Relaxed point defects in MgGa2TeSe3 (P1)

Each is one defect in a periodic cell, named by the atoms that it adds and removes. Nearby atoms may have rearranged, and its site needn't be the most stable one. Unless it was free, the lattice is the bulk crystal's, which may come from another functional.

One Se vacancy (Ga14Mg7Se20Te7, charge +1, atomic moments summing to 0.5 μB), relaxed in r2SCAN+rVV10:
48
Lattice="2.9939 8.8213 -5.405 2.9655 8.937 5.5745 11.5295 -5.7893 -0.0924" pbc="T T T"
Se 10.19 4.639 -3.99
Te 13.117 1.437 -3.913
Se 4.491 10.458 -3.865
Te 7.38 7.181 -3.791
Ga 5.828 3.022 -2.569
Ga 11.571 3.127 -2.642
Ga 11.642 8.971 -2.608
Ga 5.842 8.953 -2.544
Se 10.066 1.649 -1.451
Se 4.289 1.584 -1.384
Se 1.617 4.353 -1.353
Se 7.388 4.405 -1.378
Se 13.155 4.487 -1.411
Se 10.138 7.527 -1.367
Se 15.934 7.598 -1.381
Se 13.275 10.318 -1.402
Se 4.335 7.497 -1.344
Se 7.459 10.285 -1.347
Mg 11.686 0.194 -0.064
Ga 8.655 -2.858 -0.037
Mg 5.903 0.116 -0.015
Mg 0.065 0.154 -0.014
Ga 14.461 3.05 0.039
Mg 5.975 6.055 0.037
Mg 5.971 11.858 0.041
Ga 2.955 2.959 0.117
Ga 8.702 2.966 0.072
Mg 11.738 6.084 0.058
Ga 8.737 8.839 0.124
Ga 14.564 8.929 0.117
Mg 11.997 11.873 0.111
Ga 8.368 15.083 0.551
Se 7.253 1.68 1.544
Se 13.043 1.737 1.502
Te 10.204 -1.528 1.552
Te 10.231 4.341 1.646
Se 7.33 7.555 1.613
Se 13.129 7.644 1.579
Te 10.278 10.339 1.602
Te 4.515 4.358 1.701
Te 4.506 10.193 1.701
Se 7.269 13.369 1.695
Ga 2.888 6.017 2.877
Ga 14.537 6.145 2.86
Ga 8.66 5.994 2.987
Se 12.979 4.721 4.052
Se 4.486 7.428 4.125
Se 10.278 7.475 4.098

One Te vacancy (Ga14Mg7Se21Te6, charge -1, atomic moments summing to 0.6 μB), relaxed in r2SCAN+rVV10:
48
Lattice="2.9939 8.8213 -5.405 2.9655 8.937 5.5745 11.5295 -5.7893 -0.0924" pbc="T T T"
Te 13.171 1.458 -3.963
Se 10.167 4.567 -3.993
Te 7.408 7.17 -3.768
Se 4.611 10.478 -3.807
Ga 11.583 3.093 -2.685
Ga 5.731 3.015 -2.567
Ga 11.614 8.971 -2.564
Ga 5.85 8.87 -2.518
Se 10.028 1.697 -1.433
Se 13.144 4.481 -1.442
Se 13.217 10.348 -1.372
Se 4.57 13.441 -1.446
Se 4.216 1.635 -1.317
Se 1.585 4.4 -1.281
Se 10.123 7.532 -1.301
Se 7.426 10.293 -1.333
Se 4.327 7.439 -1.238
Se 7.1 4.449 -1.134
Ga 8.62 -2.914 -0.021
Mg 5.822 0.108 -0.026
Mg 0.233 0.176 -0.01
Mg 11.679 0.257 -0.039
Ga 14.442 3.065 0.045
Mg 11.781 6.095 0.046
Ga 14.697 8.948 -0.023
Mg 11.75 11.941 0.042
Ga 8.64 3.018 0.081
Mg 5.995 11.944 0.06
Ga 8.684 8.861 0.16
Ga 8.797 14.796 0.194
Ga 3.193 3.261 0.341
Mg 5.444 5.763 0.477
Te 10.153 -1.505 1.539
Se 7.239 1.642 1.52
Se 13.113 1.715 1.521
Se 13.233 7.669 1.481
Te 10.224 4.39 1.629
Se 7.228 7.491 1.571
Se 7.363 13.457 1.64
Te 4.492 10.258 1.687
Te 10.252 10.274 1.72
Ga 3.282 5.894 2.555
Ga 8.645 6.052 2.885
Ga 14.563 6.204 2.905
Se 7.111 4.578 4.062
Se 13.026 4.724 4.088
Se 10.233 7.429 4.111
Se 4.555 7.419 4.168

One interstitial Se atom (Ga14Mg7Se22Te7, charge -3, atomic moments summing to 0.6 μB), relaxed in r2SCAN+rVV10:
50
Lattice="2.9939 8.8213 -5.405 2.9655 8.937 5.5745 11.5295 -5.7893 -0.0924" pbc="T T T"
Mg 3.077 8.857 -5.319
Te 7.462 7.459 -4.152
Se 10.216 4.505 -3.975
Se 4.409 10.437 -3.713
Te 13.313 1.395 -3.607
Ga 10.613 8.403 -2.937
Ga 11.645 3.132 -2.609
Ga 5.985 8.948 -2.589
Ga 5.506 3.197 -2.496
Se 7.153 4.611 -1.48
Se 3.924 1.747 -1.397
Se 10.06 1.757 -1.42
Se 13.03 -1.301 -1.261
Se 13.135 4.553 -1.329
Se 9.518 6.667 -1.266
Se 4.499 7.53 -1.272
Se 15.959 7.616 -1.323
Se 7.548 10.197 -1.257
Se 14.066 10.801 -1.239
Se 11.178 9.436 -0.805
Mg 5.994 0.357 -0.681
Ga 8.571 3.164 -0.057
Ga 8.722 -3.012 0.039
Mg 11.655 6.285 0.023
Mg 11.991 11.699 0.042
Mg 6.107 11.901 0.001
Mg 11.483 0.278 0.108
Ga 9.017 8.683 0.1
Ga 3.009 8.908 0.094
Mg 6.003 6.104 0.235
Ga 14.739 9.124 0.196
Ga 8.833 14.809 0.155
Ga 2.773 3.014 0.261
Se 7.076 1.752 1.13
Se 13.117 1.774 1.434
Se 7.272 13.587 1.549
Te 10.23 4.296 1.622
Se 13.204 7.717 1.555
Te 10.004 -1.458 1.672
Te 4.533 10.308 1.665
Te 4.443 4.339 1.755
Se 7.379 7.576 1.783
Te 10.014 10.338 2.154
Ga 8.713 5.937 2.934
Ga 2.875 6.055 2.925
Ga 14.567 6.247 2.914
Se 13.125 4.695 4.076
Se 10.365 7.261 4.101
Se 4.456 7.423 4.141
Se 7.25 4.511 4.234

Te in place of one Mg atom (Ga14Mg6Se21Te8, charge +1, atomic moments summing to 0.6 μB), relaxed in r2SCAN+rVV10:
49
Lattice="2.9939 8.8213 -5.405 2.9655 8.937 5.5745 11.5295 -5.7893 -0.0924" pbc="T T T"
Te 13.134 1.332 -3.895
Se 10.169 4.559 -3.895
Te 7.359 7.251 -3.823
Se 4.578 10.653 -3.677
Ga 5.799 3.027 -2.611
Ga 11.595 3.058 -2.633
Ga 11.621 8.995 -2.565
Ga 5.883 8.916 -2.476
Se 4.244 1.589 -1.411
Se 10.068 1.625 -1.412
Se 1.508 4.343 -1.364
Se 7.37 4.394 -1.373
Se 13.173 4.432 -1.413
Se 10.104 7.547 -1.364
Se 13.229 10.365 -1.372
Se 4.321 7.478 -1.336
Se 15.904 7.547 -1.337
Se 7.444 10.316 -1.284
Te 0.418 0.418 -0.243
Mg 5.869 0.159 -0.004
Mg 11.64 0.172 0
Mg 5.979 6.048 0.037
Mg 11.728 6.072 -0.026
Ga 8.515 -2.857 0.084
Ga 2.976 3.017 0.059
Ga 8.693 2.974 0.075
Ga 14.455 3.011 0.064
Ga 14.506 8.937 0.094
Mg 11.82 11.939 0.107
Ga 8.765 8.879 0.159
Mg 6.006 11.906 0.156
Ga 8.834 14.689 0.231
Se 7.256 1.685 1.539
Se 13.033 1.702 1.54
Se 13.048 7.656 1.541
Te 10.155 -1.552 1.601
Te 10.236 4.393 1.621
Se 7.311 7.591 1.603
Te 4.504 4.33 1.659
Te 4.45 10.204 1.73
Te 10.296 10.263 1.724
Se 7.358 13.467 1.692
Ga 14.436 6.158 2.808
Ga 2.856 5.928 2.881
Ga 8.688 6.073 2.893
Se 12.789 4.759 4.025
Se 4.614 7.182 4.006
Se 7.231 4.579 4.129
Se 10.242 7.469 4.135

Te in place of one Ga atom (Ga13Mg7Se21Te8, charge +2, atomic moments summing to 0.7 μB), relaxed in r2SCAN+rVV10:
49
Lattice="2.9939 8.8213 -5.405 2.9655 8.937 5.5745 11.5295 -5.7893 -0.0924" pbc="T T T"
Mg 3.057 8.864 -5.297
Se 10.177 4.561 -3.984
Te 13.007 1.286 -3.858
Te 7.395 7.266 -3.83
Se 4.284 10.331 -3.508
Ga 5.923 3.17 -2.713
Ga 11.493 3.054 -2.621
Ga 11.63 8.988 -2.585
Ga 5.857 8.805 -2.407
Se 13.089 -1.099 -1.768
Se 4.417 1.609 -1.535
Se 9.998 1.628 -1.393
Se 13.159 4.382 -1.443
Se 7.425 4.471 -1.358
Se 10.112 7.536 -1.384
Se 15.939 7.599 -1.364
Se 13.226 10.371 -1.389
Se 4.298 7.365 -1.26
Se 7.415 10.259 -1.287
Mg 11.713 6.029 -0.054
Ga 8.635 -2.922 0.009
Mg 5.957 0.116 -0.011
Mg 11.625 0.231 -0.009
Mg 11.762 11.981 -0.002
Te 2.793 2.939 0.105
Ga 8.678 2.996 0.105
Mg 6.02 6.045 0.11
Ga 8.786 8.877 0.138
Ga 14.444 8.888 0.063
Mg 6.023 11.923 0.109
Ga 2.952 8.803 0.171
Ga 8.792 14.868 0.191
Se 7.241 1.688 1.548
Se 13.073 1.701 1.535
Se 12.993 7.615 1.508
Te 10.174 -1.538 1.575
Se 7.335 7.637 1.635
Se 7.388 13.516 1.616
Te 10.254 4.368 1.65
Te 4.484 10.261 1.705
Te 10.332 10.284 1.691
Te 4.638 4.289 1.905
Ga 14.449 6.19 2.783
Ga 8.727 6.097 2.855
Ga 2.92 6.074 3.006
Se 7.098 4.685 4.034
Se 13.071 4.725 4.146
Se 10.293 7.429 4.124
Se 4.491 7.492 4.178
